Relaxed structures from a DFT study of (2,4-dimethylpentadienyl)(ethylcyclopentadienyl)ruthenium adsorbed on hydroxylated monoclinic ZrO2(-111), with 4.5 bridging OH per nm²

They can include metastable forms and reference structures, such as a clean host or a free molecule. Learned potentials proposed many of the starting structures, and made any amorphous part.

A slab (C14H32O78RuZr36), relaxed in r2SCAN+rVV10 with the first 45 atoms held:
161
Lattice="11.9703 0 0 -4.9808 11.1149 0 0 0 34" pbc="T T F"
H 0.136 2.003 5.001
H 6.455 5.707 5.001
H 0.808 9.414 5
H 7.439 2.711 5.131
H 1.79 6.416 5.131
H -3.862 10.115 5.135
O -0.314 2.757 5.399
O 6.005 6.461 5.4
O 0.357 10.167 5.4
O 7.946 3.331 5.665
O 2.297 7.037 5.664
O -3.355 10.739 5.665
O 10.665 0.424 6.316
O 5.014 4.129 6.315
O -0.636 7.834 6.316
O 4.149 0.677 6.63
O 8.146 0.699 6.563
Zr 9.684 2.355 6.648
O -1.501 4.382 6.631
O 2.496 4.404 6.561
Zr 4.033 6.059 6.648
O -3.155 8.109 6.562
O 4.819 8.087 6.63
Zr -1.617 9.764 6.647
Zr 3.741 2.632 7.046
Zr -1.91 6.337 7.046
Zr 4.411 10.042 7.046
Zr 6.226 0.108 7.101
Zr 0.575 3.813 7.1
Zr 6.894 7.518 7.101
O 1.75 2.014 7.175
O 8.07 5.719 7.178
O 2.42 9.424 7.178
Zr 0.501 0.4 7.405
Zr 6.821 4.106 7.405
Zr 1.17 7.811 7.405
O 5.89 2.14 7.743
O 0.24 5.845 7.743
O 6.559 9.55 7.743
O -0.659 2.231 8.026
O 5.661 5.936 8.027
O 0.011 9.641 8.027
O 8.57 3.07 8.241
O 2.919 6.775 8.241
O -2.731 10.48 8.24
O 3.797 3.015 8.988
O -1.853 6.716 8.989
O 4.467 10.425 8.986
O 6.683 0.196 9.316
O 1.036 3.901 9.319
O 7.355 7.605 9.316
O 0.241 0.315 9.545
O 6.56 4.021 9.546
O 0.912 7.725 9.546
Zr 5.56 2.031 9.845
Zr -0.089 5.736 9.845
Zr 6.232 9.44 9.844
O 4.245 0.463 10.013
O -1.405 4.17 10.011
O 4.915 7.875 10.008
Zr -0.284 2.34 10.168
Zr 6.039 6.046 10.171
Zr 0.385 9.75 10.17
Zr 8.618 3.562 10.264
Zr 2.97 7.264 10.261
Zr -2.683 10.963 10.263
O 9.741 1.729 10.422
O 4.093 5.432 10.427
O -1.559 9.134 10.418
Zr 8.424 0.161 10.579
Zr 2.776 3.862 10.587
Zr -2.876 7.568 10.587
O 1.776 1.872 10.885
O 8.094 5.582 10.887
O 2.444 9.287 10.883
O 7.302 1.995 11.108
O 1.654 5.701 11.114
O -4 9.403 11.111
O 4.533 2.875 11.442
O -1.104 6.586 11.444
O 5.205 10.296 11.433
O -0.226 2.837 12.194
O 6.104 6.567 12.194
O 0.44 10.242 12.198
O 8.995 3.664 12.399
O 3.346 7.377 12.399
O -2.312 11.059 12.398
O 8.095 0.052 12.684
O 2.441 3.749 12.691
O -3.193 7.46 12.685
Zr 1.525 1.775 13.023
Zr 7.85 5.497 13.04
Zr 2.194 9.195 13.023
O 6.587 3.874 13.229
O 0.265 0.185 13.267
Zr 7.763 2.086 13.316
Zr 2.119 5.792 13.316
O 0.941 7.591 13.264
Zr -3.543 9.489 13.337
Zr 4.592 3.255 13.383
Zr -1.047 6.966 13.384
Zr 5.263 10.674 13.371
O 9.835 1.523 13.802
Zr -1.348 3.538 13.784
O 4.178 5.224 13.785
Zr 4.985 7.265 13.776
O -1.46 8.922 13.81
O 6.489 8.92 13.811
Zr -0.685 10.944 13.79
O 5.847 1.486 13.86
O 0.205 5.197 13.879
O 3.322 1.753 14.113
O -2.313 5.459 14.118
O 3.983 9.184 14.129
O 6.725 6.306 14.694
O 0.399 2.571 14.771
O 1.063 9.978 14.771
O 8.643 3.142 15.047
O 2.993 6.839 15.049
O -2.66 10.546 15.037
H 0.912 3.246 15.229
H 1.572 10.634 15.26
H 1.868 0.188 15.427
H 6.032 3.879 15.424
H 2.531 7.598 15.424
H 8.23 3.905 15.468
H 6.716 5.989 15.618
H 3.759 5.074 16.286
C 5.593 3.797 16.408
C 4.392 4.417 16.87
H 6.758 7.778 17.022
H 8.296 6.758 17.072
H 4.95 7.671 17.078
H 8.901 5.059 17.184
H 7.082 2.506 17.477
C 6.17 3.084 17.513
C 5.895 7.342 17.509
C 8.207 5.802 17.572
H 1.597 3.311 17.859
Ru 6.14 5.229 17.95
C 4.209 4.086 18.243
C 5.315 3.27 18.637
H 2.635 5.413 18.761
C 1.905 3.388 18.904
C 5.861 7.139 18.923
C 7.972 5.716 18.977
C 3.013 4.433 19.066
H 3.759 7.524 19.097
H 2.251 2.401 19.218
H 9.054 3.883 19.223
H 1.028 3.65 19.498
H 5.464 2.855 19.624
C 6.908 6.44 19.596
C 4.653 7.54 19.723
C 8.752 4.744 19.82
H 3.296 4.513 20.119
H 4.772 8.565 20.088
H -2.305 5.22 20.192
H 4.489 6.889 20.583
H 8.178 4.391 20.679
H 6.744 6.238 20.651

A slab (C14H32O78RuZr36), relaxed in r2SCAN+rVV10 with the first 45 atoms held:
161
Lattice="11.9703 0 0 -4.9808 11.1149 0 0 0 34" pbc="T T F"
H 0.136 2.003 5.001
H 6.455 5.707 5.001
H 0.808 9.414 5
H 7.439 2.711 5.131
H 1.79 6.416 5.131
H -3.862 10.115 5.135
O -0.314 2.757 5.399
O 6.005 6.461 5.4
O 0.357 10.167 5.4
O 7.946 3.331 5.665
O 2.297 7.037 5.664
O -3.355 10.739 5.665
O 10.665 0.424 6.316
O 5.014 4.129 6.315
O -0.636 7.834 6.316
O 4.149 0.677 6.63
O 8.146 0.699 6.563
Zr 9.684 2.355 6.648
O -1.501 4.382 6.631
O 2.496 4.404 6.561
Zr 4.033 6.059 6.648
O -3.155 8.109 6.562
O 4.819 8.087 6.63
Zr -1.617 9.764 6.647
Zr 3.741 2.632 7.046
Zr -1.91 6.337 7.046
Zr 4.411 10.042 7.046
Zr 6.226 0.108 7.101
Zr 0.575 3.813 7.1
Zr 6.894 7.518 7.101
O 1.75 2.014 7.175
O 8.07 5.719 7.178
O 2.42 9.424 7.178
Zr 0.501 0.4 7.405
Zr 6.821 4.106 7.405
Zr 1.17 7.811 7.405
O 5.89 2.14 7.743
O 0.24 5.845 7.743
O 6.559 9.55 7.743
O -0.659 2.231 8.026
O 5.661 5.936 8.027
O 0.011 9.641 8.027
O 8.57 3.07 8.241
O 2.919 6.775 8.241
O -2.731 10.48 8.24
O 3.797 3.006 8.99
O -1.852 6.718 8.987
O 4.465 10.424 8.992
O 6.691 0.199 9.325
O 1.036 3.897 9.316
O 7.351 7.609 9.317
O 0.242 0.316 9.546
O 6.562 4.018 9.545
O 0.912 7.724 9.547
Zr 5.565 2.028 9.844
Zr -0.087 5.734 9.845
Zr 6.223 9.446 9.855
O 4.249 0.464 10.017
O -1.405 4.171 10.009
O 4.913 7.875 10.019
Zr -0.282 2.339 10.166
Zr 6.037 6.046 10.163
Zr 0.39 9.751 10.171
Zr 8.62 3.561 10.258
Zr 2.966 7.256 10.263
Zr -2.68 10.963 10.26
O 9.739 1.734 10.417
O 4.089 5.427 10.411
O -1.555 9.134 10.417
Zr 8.435 0.158 10.602
Zr 2.775 3.862 10.587
Zr -2.876 7.569 10.58
O 1.783 1.869 10.884
O 8.094 5.585 10.877
O 2.447 9.281 10.89
O 7.303 2.001 11.127
O 1.649 5.691 11.114
O -3.994 9.406 11.107
O 4.556 2.892 11.443
O -1.109 6.583 11.442
O 5.208 10.304 11.455
O -0.208 2.849 12.182
O 6.093 6.519 12.185
O 0.436 10.238 12.199
O 8.966 3.691 12.394
O 3.34 7.339 12.394
O -2.311 11.065 12.4
O 8.08 0.043 12.707
O 2.452 3.746 12.693
O -3.204 7.453 12.683
Zr 1.524 1.77 13.018
Zr 7.843 5.503 13.023
Zr 2.189 9.182 13.024
O 0.267 0.175 13.281
Zr 7.77 2.09 13.319
Zr 2.123 5.781 13.339
O 0.939 7.577 13.264
Zr -3.545 9.485 13.322
Zr 4.596 3.243 13.385
O 6.597 3.885 13.365
Zr -1.048 6.963 13.381
Zr 5.255 10.671 13.422
O 9.841 1.553 13.684
O 6.496 8.86 13.747
Zr -1.348 3.556 13.762
O 4.189 5.197 13.84
Zr 4.975 7.267 13.766
O -1.462 8.919 13.792
Zr -0.682 10.938 13.792
O 5.838 1.481 13.866
O 0.2 5.19 13.876
O 3.315 1.752 14.125
O -2.324 5.464 14.111
O 3.981 9.155 14.092
O 0.379 2.563 14.77
O 6.664 6.279 14.779
O 1.062 9.963 14.771
O 3 6.847 15.042
O -2.663 10.524 15.043
O 8.73 3.112 15.052
H 6.317 5.491 15.213
H 0.883 3.224 15.258
H 1.597 10.584 15.278
H 1.874 0.166 15.441
H 2.55 7.611 15.421
H 8.333 3.88 15.476
H 11.288 0.715 15.685
C 5.689 11.083 16.171
H 8.696 1.034 16.354
H 7.092 9.369 16.508
C 9.289 0.155 16.565
C 6.114 9.801 16.656
H 1.409 1.638 17.17
H 4.435 7.145 17.227
H 6.915 7.074 17.231
C 5.016 9.18 17.32
C 3.924 10.097 17.279
H -0.63 2.672 17.718
H 2.956 9.925 17.73
C 4.989 7.804 17.91
H 2.041 0.244 18.068
C 1.584 1.231 18.169
C 6.373 7.221 18.168
Ru 10.555 0.042 18.324
C -0.78 2.076 18.617
H 2.302 1.892 18.666
H 6.299 6.254 18.669
H 4.406 7.825 18.835
H 6.965 7.887 18.798
C 0.292 1.188 18.939
H 10.633 2.592 19.386
C 0.106 0.137 19.888
H -4.045 10.561 20.006
C 9.628 0.466 20.226
H 9.571 1.525 20.43
C 5.848 10.836 20.446
H 3.734 11.049 20.486
H 6.623 8.857 20.882
H 4.858 8.998 20.944
C 5.797 9.512 21.158
H 5.837 9.67 22.24

A slab (C14H32O78RuZr36), relaxed in r2SCAN+rVV10 with the first 45 atoms held:
161
Lattice="11.9703 0 0 -4.9808 11.1149 0 0 0 34" pbc="T T F"
H 0.136 2.003 5.001
H 6.455 5.707 5.001
H 0.808 9.414 5
H 7.439 2.711 5.131
H 1.79 6.416 5.131
H -3.862 10.115 5.135
O -0.314 2.757 5.399
O 6.005 6.461 5.4
O 0.357 10.167 5.4
O 7.946 3.331 5.665
O 2.297 7.037 5.664
O -3.355 10.739 5.665
O 10.665 0.424 6.316
O 5.014 4.129 6.315
O -0.636 7.834 6.316
O 4.149 0.677 6.63
O 8.146 0.699 6.563
Zr 9.684 2.355 6.648
O -1.501 4.382 6.631
O 2.496 4.404 6.561
Zr 4.033 6.059 6.648
O -3.155 8.109 6.562
O 4.819 8.087 6.63
Zr -1.617 9.764 6.647
Zr 3.741 2.632 7.046
Zr -1.91 6.337 7.046
Zr 4.411 10.042 7.046
Zr 6.226 0.108 7.101
Zr 0.575 3.813 7.1
Zr 6.894 7.518 7.101
O 1.75 2.014 7.175
O 8.07 5.719 7.178
O 2.42 9.424 7.178
Zr 0.501 0.4 7.405
Zr 6.821 4.106 7.405
Zr 1.17 7.811 7.405
O 5.89 2.14 7.743
O 0.24 5.845 7.743
O 6.559 9.55 7.743
O -0.659 2.231 8.026
O 5.661 5.936 8.027
O 0.011 9.641 8.027
O 8.57 3.07 8.241
O 2.919 6.775 8.241
O -2.731 10.48 8.24
O 3.797 3.016 8.985
O -1.853 6.72 8.988
O 4.468 10.421 8.989
O 6.685 0.196 9.316
O 1.033 3.901 9.316
O 7.356 7.606 9.319
O 0.243 0.315 9.546
O 6.561 4.02 9.545
O 0.91 7.726 9.546
Zr 5.562 2.031 9.844
Zr -0.09 5.736 9.844
Zr 6.232 9.441 9.845
O 4.245 0.465 10.008
O -1.405 4.168 10.013
O 4.916 7.875 10.011
Zr -0.284 2.34 10.17
Zr 6.036 6.045 10.169
Zr 0.388 9.751 10.17
Zr 8.618 3.554 10.263
Zr 2.967 7.267 10.264
Zr -2.68 10.968 10.262
O 9.743 1.725 10.418
O 4.091 5.434 10.422
O -1.557 9.137 10.426
Zr 8.425 0.159 10.585
Zr 2.773 3.867 10.58
Zr -2.875 7.568 10.586
O 1.775 1.877 10.884
O 8.096 5.578 10.885
O 2.444 9.288 10.885
O 7.3 1.994 11.11
O 1.651 5.701 11.109
O -3.996 9.406 11.115
O 4.534 2.886 11.432
O -1.115 6.581 11.441
O 5.217 10.292 11.444
O -0.23 2.833 12.198
O 6.095 6.544 12.195
O 0.451 10.268 12.193
O 8.991 3.651 12.398
O 3.345 7.369 12.399
O -2.303 11.078 12.4
O 8.109 0.052 12.683
O 2.444 3.758 12.685
O -3.207 7.456 12.691
Zr 1.525 1.785 13.024
Zr 7.846 5.481 13.023
Zr 2.202 9.203 13.037
O 0.938 7.579 13.237
O 0.274 0.181 13.269
Zr 7.757 2.08 13.334
O 6.585 3.89 13.259
Zr 2.114 5.793 13.32
Zr -3.529 9.496 13.322
Zr 4.593 3.266 13.37
Zr -1.056 6.96 13.382
Zr 5.274 10.672 13.384
O 5.819 1.514 13.813
O 9.841 1.514 13.811
Zr -1.355 3.533 13.79
O 4.184 5.228 13.802
Zr 4.974 7.245 13.784
O -1.472 8.924 13.8
Zr -0.665 10.97 13.778
O 0.197 5.193 13.868
O 6.525 8.903 13.878
O 3.315 1.775 14.128
O -2.327 5.459 14.114
O 4.008 9.166 14.116
O 1.081 10.018 14.681
O 0.395 2.571 14.772
O 6.716 6.271 14.769
O 8.635 3.136 15.036
O 2.998 6.85 15.049
O -2.651 10.548 15.052
H 0.903 3.235 15.25
H 7.232 6.922 15.258
H 1.87 0.195 15.424
H 8.18 3.892 15.425
H 0.356 7.646 15.471
H 2.582 7.614 15.466
H 1.117 9.749 15.621
C -0.003 7.601 16.489
H -1.828 8.892 16.453
H 6.217 0.488 16.936
H 2.774 10.577 16.924
C -1.16 8.252 17.016
H 4.413 0.386 17.075
H 3.389 8.884 17.055
C 5.377 0.066 17.471
H 1.545 6.32 17.485
C 2.711 9.635 17.456
C 0.645 6.913 17.57
Ru 0.666 9.073 17.951
C -1.225 7.961 18.407
C -0.111 7.136 18.76
C 2.547 9.592 18.874
C 0.425 11 18.886
H 3.302 0.202 19.148
H 3.626 7.759 19.131
H -1.981 8.317 19.092
H -0.245 4.478 19.486
C 1.51 10.326 19.525
C 4.223 0.276 19.729
C 3.376 8.652 19.705
H 4.319 9.132 19.985
H 4.322 1.317 20.053
H -1.651 5.308 20.145
C 0.149 6.524 20.098
H 1.225 6.381 20.226
C -0.573 5.183 20.252
H 2.864 8.349 20.62
H 1.398 10.147 20.591
H -0.855 10.766 20.619
H -0.175 7.212 20.885
H -0.375 4.741 21.23

A slab (C14H32O78RuZr36), relaxed in r2SCAN+rVV10 with the first 45 atoms held:
161
Lattice="11.9703 0 0 -4.9808 11.1149 0 0 0 34" pbc="T T F"
H 0.136 2.003 5.001
H 6.455 5.707 5.001
H 0.808 9.414 5
H 7.439 2.711 5.131
H 1.79 6.416 5.131
H -3.862 10.115 5.135
O -0.314 2.757 5.399
O 6.005 6.461 5.4
O 0.357 10.167 5.4
O 7.946 3.331 5.665
O 2.297 7.037 5.664
O -3.355 10.739 5.665
O 10.665 0.424 6.316
O 5.014 4.129 6.315
O -0.636 7.834 6.316
O 4.149 0.677 6.63
O 8.146 0.699 6.563
Zr 9.684 2.355 6.648
O -1.501 4.382 6.631
O 2.496 4.404 6.561
Zr 4.033 6.059 6.648
O -3.155 8.109 6.562
O 4.819 8.087 6.63
Zr -1.617 9.764 6.647
Zr 3.741 2.632 7.046
Zr -1.91 6.337 7.046
Zr 4.411 10.042 7.046
Zr 6.226 0.108 7.101
Zr 0.575 3.813 7.1
Zr 6.894 7.518 7.101
O 1.75 2.014 7.175
O 8.07 5.719 7.178
O 2.42 9.424 7.178
Zr 0.501 0.4 7.405
Zr 6.821 4.106 7.405
Zr 1.17 7.811 7.405
O 5.89 2.14 7.743
O 0.24 5.845 7.743
O 6.559 9.55 7.743
O -0.659 2.231 8.026
O 5.661 5.936 8.027
O 0.011 9.641 8.027
O 8.57 3.07 8.241
O 2.919 6.775 8.241
O -2.731 10.48 8.24
O 3.798 3.009 8.989
O -1.851 6.721 8.986
O 4.466 10.424 8.993
O 6.691 0.197 9.324
O 1.037 3.898 9.315
O 7.351 7.61 9.318
O 0.242 0.317 9.545
O 6.561 4.018 9.545
O 0.912 7.725 9.547
Zr 5.565 2.029 9.845
Zr -0.086 5.734 9.844
Zr 6.223 9.447 9.856
O 4.249 0.464 10.01
O -1.404 4.17 10.003
O 4.913 7.874 10.017
Zr -0.282 2.34 10.168
Zr 6.037 6.046 10.165
Zr 0.39 9.752 10.171
Zr 8.621 3.56 10.257
Zr 2.967 7.257 10.262
Zr -2.679 10.967 10.258
O 9.743 1.731 10.419
O 4.09 5.427 10.413
O -1.555 9.137 10.42
Zr 8.437 0.156 10.602
Zr 2.776 3.862 10.586
Zr -2.876 7.571 10.579
O 1.781 1.873 10.883
O 8.095 5.586 10.873
O 2.448 9.283 10.889
O 7.307 1.995 11.119
O 1.649 5.693 11.112
O -3.994 9.41 11.106
O 4.544 2.881 11.444
O -1.111 6.582 11.439
O 5.212 10.298 11.461
O -0.209 2.857 12.185
O 6.089 6.523 12.191
O 0.441 10.247 12.198
O 8.986 3.686 12.387
O 3.338 7.345 12.392
O -2.302 11.075 12.397
O 8.088 0.044 12.711
O 2.45 3.752 12.694
O -3.203 7.459 12.681
Zr 1.529 1.779 13.018
Zr 7.843 5.49 13.015
Zr 2.196 9.183 13.022
O 0.269 0.184 13.262
Zr 7.765 2.091 13.313
O 6.589 3.886 13.272
Zr 2.117 5.786 13.331
O 0.936 7.583 13.257
Zr -3.537 9.496 13.311
Zr 4.6 3.256 13.385
Zr -1.051 6.967 13.376
Zr 5.263 10.674 13.428
O 9.842 1.554 13.712
Zr -1.353 3.557 13.764
O 4.188 5.215 13.813
Zr 4.971 7.243 13.778
O -1.461 8.925 13.795
O 6.521 8.878 13.809
Zr -0.676 10.947 13.79
O 5.842 1.492 13.871
O 0.193 5.196 13.872
O 3.32 1.758 14.125
O -2.33 5.475 14.117
O 3.994 9.142 14.088
O 0.381 2.565 14.772
O 6.718 6.283 14.768
O 1.069 9.968 14.769
O 8.666 3.129 15.032
O 2.99 6.844 15.041
O -2.664 10.531 15.041
H 7.236 6.959 15.22
H 0.886 3.227 15.257
H 1.603 10.592 15.274
H 1.875 0.176 15.437
H 8.218 3.879 15.439
H 2.539 7.609 15.418
H 11.336 0.65 15.693
C 5.699 11.06 16.193
H 8.749 1.095 16.296
C 9.3 0.2 16.548
H 7.031 9.316 16.629
C 6.062 9.782 16.735
H 1.407 1.647 17.166
C 3.872 10.186 17.293
H 4.262 7.214 17.356
C 4.925 9.227 17.394
H 6.716 6.987 17.457
H -0.632 2.703 17.663
H 2.889 10.069 17.729
C 4.819 7.877 18.031
H 2.013 0.263 18.097
C 1.568 1.257 18.174
Ru 10.524 0.1 18.339
C 6.163 7.241 18.363
C -0.793 2.136 18.578
H 2.289 1.918 18.665
C 0.269 1.248 18.934
H 6.027 6.317 18.926
H 4.208 7.96 18.936
H 6.78 7.919 18.956
H 10.62 2.679 19.328
C 0.064 0.227 19.911
H -4.093 10.647 20.056
C 9.587 0.588 20.221
H 9.536 1.654 20.392
H 8.667 0.072 20.49
C 5.799 10.956 20.474
H 6.569 8.997 21.002
H 4.802 9.13 21.003
C 5.731 9.657 21.228
H 5.734 9.852 22.305

The free adsorbate (C14H20Ru), relaxed in r2SCAN+rVV10:
35
C14H20Ru
Ru 0.595 0.089 -0.559
C -1.1 -0.744 -1.714
C -1.339 -1.046 -0.341
C -2.554 -0.68 0.448
C -3.637 -1.758 0.358
C -0.247 -1.853 0.106
C 0.652 -2.045 -0.985
C 0.119 -1.355 -2.125
H -1.734 -0.128 -2.335
H -2.277 -0.523 1.494
H -2.951 0.271 0.083
H -3.266 -2.712 0.737
H -3.945 -1.912 -0.678
H -4.518 -1.479 0.937
H -0.137 -2.261 1.101
H 1.562 -2.626 -0.967
H 0.547 -1.323 -3.114
C 0.333 2.191 -0.995
C 0.333 1.996 0.421
C -0.856 2.396 1.251
C 1.393 1.296 1.072
C 2.443 0.574 0.429
C 3.242 -0.396 1.257
C 2.634 0.659 -0.984
H -0.619 2.518 -1.407
H 1.183 2.619 -1.508
H -1.767 2.368 0.652
H -0.736 3.425 1.605
H -0.991 1.751 2.121
H 1.256 1.099 2.133
H 2.685 -0.75 2.126
H 4.162 0.08 1.612
H 3.534 -1.258 0.656
H 2.709 1.612 -1.488
H 3.293 -0.098 -1.402
